Relaxed surfaces of ScCHfN (P4/nmm)

Miller indices refer to the conventional cell with roughly a = 3.2 Å, c = 9.2 Å. A slab's termination, or an adsorbate's site, needn't be the most stable one. Unless it was free, the lattice is the bulk crystal's, which may come from another functional.

A (110) slab (8 C, 8 Hf, 8 N and 8 Sc atoms), relaxed in RPBE:
32
Lattice="4.6213 0 0 0 9.2319 0 0 0 21.932" pbc="T T F"
C 2.311 3.466 7.506
C 0 5.765 7.506
Sc 2.311 1.114 7.592
N 0 1.151 7.564
Hf 0 3.424 7.57
Hf 2.311 5.808 7.57
Sc 0 8.118 7.592
N 2.311 8.081 7.564
Sc 0 1.119 9.815
N 2.311 1.14 9.805
C 0 3.444 9.799
Hf 2.311 3.426 9.821
Hf 0 5.806 9.821
C 2.311 5.788 9.799
N 0 8.092 9.805
Sc 2.311 8.113 9.815
N 0 1.14 12.127
Sc 2.311 1.119 12.117
Hf 0 3.426 12.111
C 2.311 3.444 12.133
C 0 5.788 12.133
Hf 2.311 5.806 12.111
Sc 0 8.113 12.117
N 2.311 8.092 12.127
Sc 0 1.114 14.34
Sc 2.311 8.118 14.34
N 2.311 1.151 14.368
Hf 2.311 3.424 14.362
C 0 3.466 14.426
Hf 0 5.808 14.362
C 2.311 5.765 14.426
N 0 8.081 14.368

A (110) slab with H added as an adsorbate (16 C, 1 H, 16 Hf, 16 N and 16 Sc atoms), relaxed in RPBE with the first 32 atoms held:
65
Lattice="-9.2426 0 0 -4.6213 -9.2319 0 0 0 21.932" pbc="T T F"
Sc -11.553 -8.118 6.342
N -9.243 -8.081 6.314
Sc -6.932 -8.118 6.342
N -4.621 -8.081 6.314
C -11.553 -5.765 6.256
Hf -9.243 -5.808 6.32
C -6.932 -5.765 6.256
Hf -4.621 -5.808 6.32
C -9.243 -3.466 6.256
C -4.621 -3.466 6.256
Hf -6.932 -3.424 6.32
Hf -2.311 -3.424 6.32
N -6.932 -1.151 6.314
N -2.311 -1.151 6.314
Sc -9.243 -1.114 6.342
Sc -4.621 -1.114 6.342
C -9.243 -5.788 8.549
C -4.621 -5.788 8.549
C -6.932 -3.444 8.549
C -2.311 -3.444 8.549
N -11.553 -8.092 8.555
Sc -9.243 -8.113 8.565
N -6.932 -8.092 8.555
Sc -4.621 -8.113 8.565
Hf -11.553 -5.806 8.571
Hf -6.932 -5.806 8.571
Hf -9.243 -3.426 8.571
Hf -4.621 -3.426 8.571
N -9.243 -1.14 8.555
Sc -6.932 -1.119 8.565
N -4.621 -1.14 8.555
Sc -2.311 -1.119 8.565
Sc -6.932 -8.106 10.849
Hf -6.932 -3.43 10.841
Sc -11.553 -8.122 10.85
N -9.243 -8.096 10.873
N -4.621 -8.095 10.873
C -11.553 -5.779 10.904
Hf -9.241 -5.81 10.86
C -6.932 -5.794 10.884
Hf -4.623 -5.81 10.86
C -9.244 -3.445 10.897
C -4.62 -3.445 10.897
Hf -2.311 -3.425 10.858
Sc -9.237 -1.117 10.86
N -6.931 -1.136 10.875
Sc -4.627 -1.117 10.86
N -2.31 -1.146 10.888
N -11.552 -8.08 13.125
Sc -9.239 -8.122 13.084
N -6.931 -8.091 13.117
Sc -4.626 -8.123 13.084
Hf -11.554 -5.867 13.102
Hf -6.932 -5.816 13.104
Hf -9.191 -3.431 13.091
Hf -4.672 -3.431 13.092
N -9.236 -1.151 13.121
N -4.625 -1.151 13.121
Sc -6.932 -1.113 13.084
Sc -2.312 -1.07 13.061
C -9.238 -5.777 13.179
C -4.624 -5.777 13.178
C -6.932 -3.467 13.181
C -2.311 -3.462 13.254
H -2.291 -3.186 14.35

A (110) slab with H added as an adsorbate (16 C, 1 H, 16 Hf, 16 N and 16 Sc atoms), relaxed in RPBE with the first 32 atoms held:
65
Lattice="-9.2426 0 0 -4.6213 -9.2319 0 0 0 21.932" pbc="T T F"
Sc -11.553 -8.118 6.342
N -9.243 -8.081 6.314
Sc -6.932 -8.118 6.342
N -4.621 -8.081 6.314
C -11.553 -5.765 6.256
Hf -9.243 -5.808 6.32
C -6.932 -5.765 6.256
Hf -4.621 -5.808 6.32
C -9.243 -3.466 6.256
C -4.621 -3.466 6.256
Hf -6.932 -3.424 6.32
Hf -2.311 -3.424 6.32
N -6.932 -1.151 6.314
N -2.311 -1.151 6.314
Sc -9.243 -1.114 6.342
Sc -4.621 -1.114 6.342
C -9.243 -5.788 8.549
C -4.621 -5.788 8.549
C -6.932 -3.444 8.549
C -2.311 -3.444 8.549
N -11.553 -8.092 8.555
Sc -9.243 -8.113 8.565
N -6.932 -8.092 8.555
Sc -4.621 -8.113 8.565
Hf -11.553 -5.806 8.571
Hf -6.932 -5.806 8.571
Hf -9.243 -3.426 8.571
Hf -4.621 -3.426 8.571
N -9.243 -1.14 8.555
Sc -6.932 -1.119 8.565
N -4.621 -1.14 8.555
Sc -2.311 -1.119 8.565
Hf -9.243 -5.818 10.845
Hf -4.621 -5.792 10.845
Sc -9.243 -1.122 10.827
Sc -4.621 -1.122 10.845
Sc -11.554 -8.109 10.863
N -9.243 -8.09 10.876
Sc -6.931 -8.109 10.863
N -4.621 -8.11 10.894
C -11.554 -5.79 10.882
C -6.931 -5.79 10.882
C -9.243 -3.431 10.904
Hf -6.933 -3.433 10.862
C -4.621 -3.447 10.886
Hf -2.309 -3.433 10.862
N -6.945 -1.139 10.897
N -2.298 -1.139 10.897
N -11.547 -8.079 13.124
Sc -9.243 -8.098 13.084
N -6.938 -8.079 13.124
Sc -4.621 -8.042 13.072
Hf -11.555 -5.811 13.102
Hf -6.93 -5.811 13.102
Hf -9.243 -3.514 13.106
Hf -4.621 -3.449 13.106
Sc -6.852 -1.12 13.082
N -4.621 -1.148 13.123
Sc -2.391 -1.12 13.082
C -9.243 -5.768 13.187
C -4.621 -5.769 13.184
C -6.929 -3.47 13.188
C -2.314 -3.47 13.188
N -9.243 -1.135 13.298
H -9.243 -1.083 14.336
